Relaxed surfaces of RuSn2Ba4O10 (I4/mmm)

Miller indices refer to the conventional cell with roughly a = 4.1 Å, c = 29.6 Å. A slab's termination, or an adsorbate's site, needn't be the most stable one. Unless it was free, the lattice is the bulk crystal's, which may come from another functional.

A (001) slab (4 Ba, 10 O, 1 Ru and 2 Sn atoms, net moment 2.1 μB), relaxed in r2SCAN:
17
Lattice="4.0919 0 0 0 4.0919 0 0 0 28.169" pbc="T T F"
O 0 0 7.921
Ba 2.046 2.046 8.037
Sn 0 0 9.968
O 2.046 0 9.996
O 0 2.046 9.996
O 0 0 12.067
Ba 2.046 2.046 12.113
Ru 0 0 14.084
O 2.046 0 14.084
O 0 2.046 14.084
O 0 0 16.102
Ba 2.046 2.046 16.056
Sn 0 0 18.201
O 2.046 0 18.173
O 0 2.046 18.173
Ba 2.046 2.046 20.132
O 0 0 20.247
